Relaxed structures: P63/mmc InGaO3(11-20) on I4/m Ba2CaWO6(001)

1 cell of InGaO3(11-20) on 2 of Ba2CaWO6(001), with [1-100] along [100]; the film is strained by +3.0% and −1.5% in the plane and −0.5% along its normal. The learned potential PET-MAD placed the film on the substrate, for up to three pairs of terminations. DFT then relaxed up to 6 Å on each side of the interface, with the rest of the substrate held and the rest of the film rigid, and the same atoms of each slab alone.

The interface (20 Ba, 10 Ca, 22 Ga, 22 In, 126 O and 10 W atoms), relaxed in r2SCAN+rVV10:
210
Lattice="5.9248 0 0 0 11.8495 0 0 0 51.2" pbc="T T F"
Ca 2.965 2.96 6.818
Ca 2.965 8.885 6.818
O 1.341 1.306 6.989
O 4.62 1.337 6.998
O 1.31 4.583 7.005
O 4.59 4.616 7.005
O 1.341 7.23 6.989
O 4.62 7.261 6.998
O 1.31 10.508 7.005
O 4.59 10.54 7.005
W 0.003 0 7.207
W 0.003 5.924 7.207
O 0.006 0.006 9.013
Ba 2.967 0 8.984
Ba 0.004 2.962 8.981
O 0.006 5.931 9.013
Ba 2.967 5.925 8.984
Ba 0.004 8.887 8.981
O 2.962 2.955 9.17
O 2.962 8.88 9.17
O 4.269 1.552 11.135
O 1.556 1.654 11.133
W 2.962 2.96 11.106
O 4.37 4.267 11.126
O 1.655 4.366 11.129
O 4.269 7.476 11.135
O 1.556 7.578 11.133
W 2.962 8.885 11.106
O 4.37 10.191 11.126
O 1.655 10.291 11.129
Ca 0 5.922 11.213
Ca 0 11.847 11.213
O 2.962 2.962 13.055
O 2.962 8.887 13.055
Ba 2.962 0 13.229
Ba 0 2.962 13.229
Ba 2.962 5.925 13.229
Ba 0 8.887 13.229
O 0 0 13.403
O 0 5.925 13.403
W 0 0 15.325
O 1.396 1.32 15.325
O 4.605 1.396 15.325
Ca 2.962 2.962 15.325
O 1.32 4.529 15.325
O 4.529 4.605 15.325
W 0 5.925 15.325
O 1.396 7.245 15.325
O 4.605 7.321 15.325
Ca 2.962 8.887 15.325
O 1.32 10.453 15.325
O 4.529 10.53 15.325
O 0 0 17.246
O 0 5.925 17.246
Ba 2.962 0 17.42
Ba 0 2.962 17.42
Ba 2.962 5.925 17.42
Ba 0 8.887 17.42
O 2.962 2.962 17.594
O 2.962 8.887 17.594
Ca 0 0 19.516
O 1.566 1.643 19.516
O 4.282 1.566 19.516
W 2.962 2.962 19.516
O 4.359 4.282 19.516
O 1.643 4.359 19.516
Ca 0 5.925 19.516
O 4.282 7.491 19.516
O 1.566 7.567 19.516
W 2.962 8.887 19.516
O 4.359 10.207 19.516
O 1.643 10.283 19.516
O 2.955 2.957 21.438
O 2.968 8.882 21.438
Ba 2.97 0.004 21.601
Ba 0.007 2.957 21.568
Ba 2.954 5.929 21.601
Ba 5.92 8.88 21.568
O 5.924 0.03 21.766
O 0.009 5.956 21.766
O 4.614 4.527 23.582
O 1.303 10.442 23.586
O 1.427 1.308 23.694
O 4.64 1.393 23.662
O 1.382 4.593 23.679
W 5.906 5.914 23.672
O 4.505 7.239 23.691
O 1.294 7.311 23.666
O 4.537 10.526 23.677
W 0.021 11.838 23.672
Ca 3.011 2.977 23.776
Ca 2.916 8.902 23.778
Ba 0.123 2.923 25.528
Ba 5.797 8.848 25.531
O 5.88 5.885 25.636
O 0.044 11.81 25.637
Ba 3.037 0.059 25.714
Ba 2.894 5.98 25.713
O 3.132 3.112 26.07
O 2.813 9.036 26.073
O 4.254 1.202 27.77
Ga 3.889 3.178 27.816
O 1.68 7.126 27.768
Ga 2.046 9.102 27.814
O 5.85 3.501 27.931
O 3.868 5.164 27.883
In 5.901 5.813 27.949
O 0.086 9.426 27.932
O 2.065 11.088 27.882
In 0.033 11.738 27.95
In 2.997 0.393 29.435
O 0.942 1.239 29.404
O 2.916 3.005 29.444
In 2.937 6.319 29.434
O 4.993 7.163 29.404
O 3.017 8.93 29.444
Ga 0.96 3.169 29.493
Ga 4.974 9.093 29.493
O 1.122 5.098 29.612
O 4.813 11.022 29.612
In 0.001 0.245 31.134
Ga 3.938 3.214 31.111
O 5.886 3.164 31.134
O 3.957 5.138 31.066
In 0.009 6.169 31.134
O 0.048 9.088 31.135
Ga 1.996 9.139 31.111
O 1.977 11.063 31.066
O 3.972 1.279 31.154
O 1.963 7.204 31.154
In 2.966 0.227 32.76
O 1 1.242 32.76
Ga 0.977 3.19 32.76
O 2.931 3.19 32.76
O 1 5.137 32.761
In 2.968 6.152 32.761
O 4.934 7.167 32.76
O 3.004 9.114 32.761
Ga 4.958 9.115 32.761
O 4.934 11.062 32.761
In 0.004 0.227 34.413
O 3.963 1.242 34.412
Ga 3.939 3.19 34.412
O 5.893 3.19 34.412
O 3.962 5.137 34.413
In 0.005 6.152 34.413
O 1.972 7.167 34.412
O 0.041 9.114 34.413
Ga 1.995 9.115 34.413
O 1.972 11.062 34.413
In 2.966 0.227 36.065
O 1 1.242 36.065
Ga 0.977 3.19 36.065
O 2.931 3.19 36.065
O 1 5.137 36.066
In 2.968 6.152 36.065
O 4.934 7.167 36.065
O 3.004 9.114 36.066
Ga 4.958 9.115 36.066
O 4.934 11.062 36.066
In 0.004 0.227 37.718
O 3.963 1.242 37.717
Ga 3.939 3.19 37.717
O 5.893 3.19 37.717
O 3.962 5.137 37.718
In 0.005 6.152 37.718
O 1.972 7.167 37.717
O 0.041 9.114 37.718
Ga 1.995 9.115 37.718
O 1.972 11.062 37.718
In 2.966 0.227 39.37
O 1 1.242 39.369
Ga 0.977 3.19 39.37
O 2.931 3.19 39.37
O 1 5.137 39.371
In 2.968 6.152 39.37
O 4.934 7.167 39.369
O 3.004 9.114 39.37
Ga 4.958 9.115 39.37
O 4.934 11.062 39.371
In 5.91 0.285 40.995
O 3.948 1.263 40.99
O 0.015 3.121 41.036
Ga 3.981 3.201 40.981
In 0.023 6.21 40.995
O 1.985 7.189 40.989
O 5.919 9.042 41.037
Ga 1.955 9.126 40.982
O 4.003 5.135 41.053
O 1.93 11.059 41.053
O 1.168 5.12 42.48
O 4.767 11.044 42.482
O 1.006 1.21 42.747
O 3.032 3.065 42.663
Ga 1.107 3.166 42.654
O 4.928 7.136 42.748
O 2.903 8.987 42.665
Ga 4.828 9.091 42.656
In 2.962 0.299 42.785
In 2.971 6.227 42.785
Ga 4.303 3.152 44.092
Ga 1.632 9.077 44.094
In 0.027 5.796 44.166
In 5.907 11.721 44.166
O 4.289 1.272 44.336
O 0.201 3.522 44.257
O 1.645 7.197 44.335
O 5.734 9.445 44.259
O 3.982 5.018 44.384
O 1.952 10.943 44.381

The strained slab of P63/mmc InGaO3(11-20) alone (22 Ga, 22 In and 66 O atoms), relaxed in r2SCAN+rVV10:
110
Lattice="5.9248 0 0 0 11.8495 0 0 0 30.24" pbc="T T F"
O 4.288 1.279 6.846
O 3.986 5.019 6.821
O 1.648 7.204 6.846
O 1.95 10.944 6.822
O 0.198 3.518 6.932
O 5.739 9.443 6.932
In 0.03 5.803 7.026
In 5.906 11.728 7.026
Ga 4.304 3.156 7.095
Ga 1.633 9.081 7.095
In 2.962 0.316 8.405
O 0.999 1.215 8.439
In 2.974 6.24 8.405
O 4.938 7.14 8.439
O 3.029 3.047 8.52
Ga 1.107 3.169 8.53
O 2.908 8.972 8.521
Ga 4.83 9.094 8.53
O 1.171 5.121 8.7
O 4.766 11.045 8.7
O 0.016 3.125 10.148
O 3.999 5.129 10.129
O 5.92 9.049 10.149
O 1.937 11.053 10.129
In 5.913 0.28 10.192
O 3.954 1.267 10.199
Ga 3.98 3.201 10.203
In 0.022 6.205 10.192
O 1.981 7.192 10.199
Ga 1.956 9.125 10.203
In 2.967 0.227 11.815
O 1.001 1.242 11.815
Ga 0.977 3.19 11.815
O 2.931 3.19 11.815
O 1 5.138 11.816
In 2.968 6.153 11.816
O 4.934 7.167 11.815
O 3.004 9.115 11.816
Ga 4.958 9.115 11.816
O 4.934 11.062 11.816
In 0.004 0.227 13.468
O 3.963 1.242 13.467
Ga 3.94 3.19 13.467
O 5.894 3.19 13.467
O 3.963 5.138 13.468
In 0.006 6.153 13.468
O 1.972 7.167 13.467
O 0.042 9.115 13.468
Ga 1.996 9.115 13.468
O 1.972 11.062 13.468
In 2.967 0.227 15.12
O 1.001 1.242 15.119
Ga 0.977 3.19 15.12
O 2.931 3.19 15.12
O 1 5.138 15.121
In 2.968 6.153 15.12
O 4.934 7.167 15.12
O 3.004 9.115 15.121
Ga 4.958 9.115 15.121
O 4.934 11.062 15.121
In 0.004 0.227 16.773
O 3.963 1.242 16.772
Ga 3.94 3.19 16.772
O 5.894 3.19 16.772
O 3.963 5.138 16.773
In 0.006 6.153 16.773
O 1.972 7.167 16.772
O 0.042 9.115 16.773
Ga 1.996 9.115 16.773
O 1.972 11.062 16.773
In 2.967 0.227 18.425
O 1.001 1.242 18.424
Ga 0.977 3.19 18.425
O 2.931 3.19 18.424
O 1 5.138 18.425
In 2.968 6.153 18.425
O 4.934 7.167 18.424
O 3.004 9.115 18.425
Ga 4.958 9.115 18.425
O 4.934 11.062 18.426
In 5.911 0.285 20.05
O 3.949 1.263 20.045
Ga 3.981 3.201 20.036
In 0.023 6.21 20.049
O 1.986 7.189 20.044
Ga 1.955 9.126 20.037
O 0.016 3.121 20.091
O 4.004 5.135 20.108
O 5.92 9.042 20.092
O 1.931 11.059 20.108
O 1.169 5.12 21.535
O 4.768 11.044 21.537
O 3.032 3.065 21.718
Ga 1.108 3.166 21.709
O 2.904 8.987 21.719
Ga 4.829 9.091 21.711
In 2.962 0.299 21.84
O 1.007 1.211 21.802
In 2.972 6.228 21.84
O 4.928 7.136 21.803
Ga 4.303 3.152 23.147
Ga 1.633 9.077 23.149
In 0.027 5.796 23.221
In 5.908 11.721 23.221
O 0.202 3.522 23.312
O 5.735 9.446 23.314
O 4.289 1.272 23.391
O 3.982 5.019 23.439
O 1.646 7.197 23.39
O 1.953 10.943 23.436

The interface (20 Ba, 10 Ca, 22 Ga, 22 In, 126 O and 10 W atoms), relaxed in r2SCAN+rVV10:
210
Lattice="5.9248 0 0 0 11.8495 0 0 0 51.2" pbc="T T F"
O 0.256 5.586 6.807
O 0.256 11.511 6.807
Ba 5.882 3.109 7.097
Ba 2.755 5.875 7.108
Ba 5.882 9.034 7.097
Ba 2.755 11.8 7.108
O 2.94 3.073 7.159
O 2.94 8.998 7.159
Ca 5.881 0.01 9.034
O 4.086 1.411 9.011
O 1.399 1.8 9.027
Ca 5.881 5.935 9.034
O 4.086 7.336 9.011
O 1.399 7.724 9.027
W 2.94 2.955 9.073
O 4.487 4.112 9.139
W 2.94 8.879 9.073
O 4.487 10.037 9.139
O 1.785 4.493 9.193
O 1.785 10.418 9.193
O 2.956 2.867 11.003
O 2.956 8.792 11.003
Ba 2.966 0.006 11.228
Ba 0.012 2.97 11.22
Ba 2.966 5.931 11.228
Ba 0.012 8.895 11.22
O 5.916 0.013 11.365
O 5.916 5.938 11.365
W 0 0 13.284
O 1.396 1.32 13.284
O 4.605 1.396 13.284
Ca 2.962 2.962 13.284
O 1.32 4.529 13.284
O 4.529 4.605 13.284
W 0 5.925 13.284
O 1.396 7.245 13.284
O 4.605 7.321 13.284
Ca 2.962 8.887 13.284
O 1.32 10.453 13.284
O 4.529 10.53 13.284
O 0 0 15.205
O 0 5.925 15.205
Ba 2.962 0 15.379
Ba 0 2.962 15.379
Ba 2.962 5.925 15.379
Ba 0 8.887 15.379
O 2.962 2.962 15.554
O 2.962 8.887 15.554
Ca 0 0 17.475
O 1.566 1.643 17.475
O 4.282 1.566 17.475
W 2.962 2.962 17.475
O 4.359 4.282 17.475
O 1.643 4.359 17.475
Ca 0 5.925 17.475
O 4.282 7.491 17.475
O 1.566 7.567 17.475
W 2.962 8.887 17.475
O 4.359 10.207 17.475
O 1.643 10.283 17.475
O 2.962 2.962 19.396
O 2.962 8.887 19.396
Ba 2.962 0 19.57
Ba 0 2.962 19.57
Ba 2.962 5.925 19.57
Ba 0 8.887 19.57
O 0 0 19.745
O 0 5.925 19.745
O 4.626 1.404 21.59
Ca 2.98 2.945 21.635
O 4.507 4.637 21.611
O 1.403 7.232 21.643
O 4.6 7.357 21.64
Ca 2.926 8.908 21.647
O 1.274 10.428 21.646
O 4.484 10.538 21.64
W 5.9 -0.001 21.686
O 1.407 1.29 21.73
O 1.303 4.524 21.712
W 5.908 5.936 21.671
Ba 2.953 5.891 23.621
O 5.857 6 23.599
O 5.836 11.771 23.618
Ba 0.084 3.017 23.728
Ba 5.821 8.896 23.651
Ba 2.933 0.055 23.762
O 3.393 2.81 23.844
O 2.783 8.941 23.988
O 1.561 1.779 25.438
O 1.867 4.358 25.462
W 3.061 2.967 25.684
O 4.607 4.003 25.848
W 2.697 8.851 25.849
O 3.347 6.928 25.912
O 1.06 8.053 25.941
O 4.581 9.293 25.921
Ca 0.059 0.104 26.071
O 3.989 1.236 26.084
Ca 5.852 5.956 26.053
O 2.089 10.644 26.087
In 2.985 0.182 27.721
O 2.898 3.086 27.758
In 2.965 6.17 27.847
O 0.965 1.232 27.918
O 1.02 4.994 27.879
O 5.002 7.1 27.917
O 2.954 8.837 27.877
Ga 4.908 9.008 27.852
O 4.888 10.925 27.891
Ga 1.038 3.109 28.061
O 3.932 1.182 29.425
Ga 3.914 3.092 29.433
O 3.908 5.02 29.398
O 1.991 10.963 29.369
In 5.907 0.095 29.457
In 5.914 6.033 29.483
O 1.932 7.071 29.496
Ga 1.945 9.026 29.478
O 0.036 9.06 29.507
O 5.837 3.149 29.563
In 2.94 0.124 31.077
O 0.987 1.147 31.108
O 2.905 3.109 31.098
O 0.986 5.028 31.142
In 2.938 6.042 31.113
O 4.885 7.075 31.113
O 2.97 9.039 31.112
Ga 4.921 9.019 31.118
O 4.892 10.965 31.121
Ga 0.963 3.086 31.163
In 5.895 0.134 32.755
O 3.929 1.149 32.755
Ga 3.905 3.097 32.755
O 5.859 3.096 32.755
O 3.928 5.044 32.756
In 5.896 6.06 32.755
O 1.938 7.074 32.755
O 0.007 9.021 32.756
Ga 1.962 9.022 32.756
O 1.938 10.969 32.756
In 2.932 0.134 34.408
O 0.967 1.149 34.407
Ga 0.943 3.097 34.407
O 2.897 3.096 34.407
O 0.966 5.044 34.408
In 2.934 6.06 34.408
O 4.9 7.074 34.407
O 2.97 9.021 34.408
Ga 4.924 9.022 34.408
O 4.9 10.969 34.408
In 5.895 0.134 36.06
O 3.929 1.149 36.059
Ga 3.905 3.097 36.06
O 5.859 3.096 36.06
O 3.928 5.044 36.061
In 5.896 6.06 36.06
O 1.938 7.074 36.06
O 0.007 9.021 36.06
Ga 1.962 9.022 36.06
O 1.938 10.969 36.061
In 2.932 0.134 37.713
O 0.967 1.149 37.712
Ga 0.943 3.097 37.712
O 2.897 3.096 37.712
O 0.966 5.044 37.713
In 2.934 6.06 37.713
O 4.9 7.074 37.712
O 2.97 9.021 37.713
Ga 4.924 9.022 37.713
O 4.9 10.969 37.713
In 5.895 0.134 39.365
O 3.929 1.149 39.364
Ga 3.905 3.097 39.365
O 5.859 3.096 39.364
O 3.928 5.044 39.365
In 5.896 6.06 39.365
O 1.938 7.074 39.364
O 0.007 9.021 39.365
Ga 1.962 9.022 39.365
O 1.938 10.969 39.366
In 2.914 0.192 40.989
O 0.952 1.17 40.985
O 2.944 3.028 41.031
Ga 0.984 3.108 40.976
O 1.007 5.041 41.048
In 2.951 6.117 40.989
O 4.914 7.096 40.984
O 2.923 8.949 41.032
Ga 4.883 9.033 40.977
O 4.859 10.966 41.048
O 4.097 5.027 42.475
O 1.771 10.951 42.477
Ga 4.036 3.073 42.649
O 3.935 1.117 42.742
O 0.035 2.972 42.658
O 1.931 7.043 42.743
O 5.832 8.894 42.659
Ga 1.832 8.998 42.651
In 5.891 0.206 42.779
In 5.9 6.134 42.78
Ga 1.307 3.059 44.087
Ga 4.561 8.984 44.089
In 2.955 5.703 44.161
In 2.911 11.627 44.161
O 1.293 1.179 44.331
O 3.13 3.429 44.252
O 4.574 7.104 44.33
O 2.738 9.352 44.254
O 0.986 4.925 44.379
O 4.88 10.85 44.376
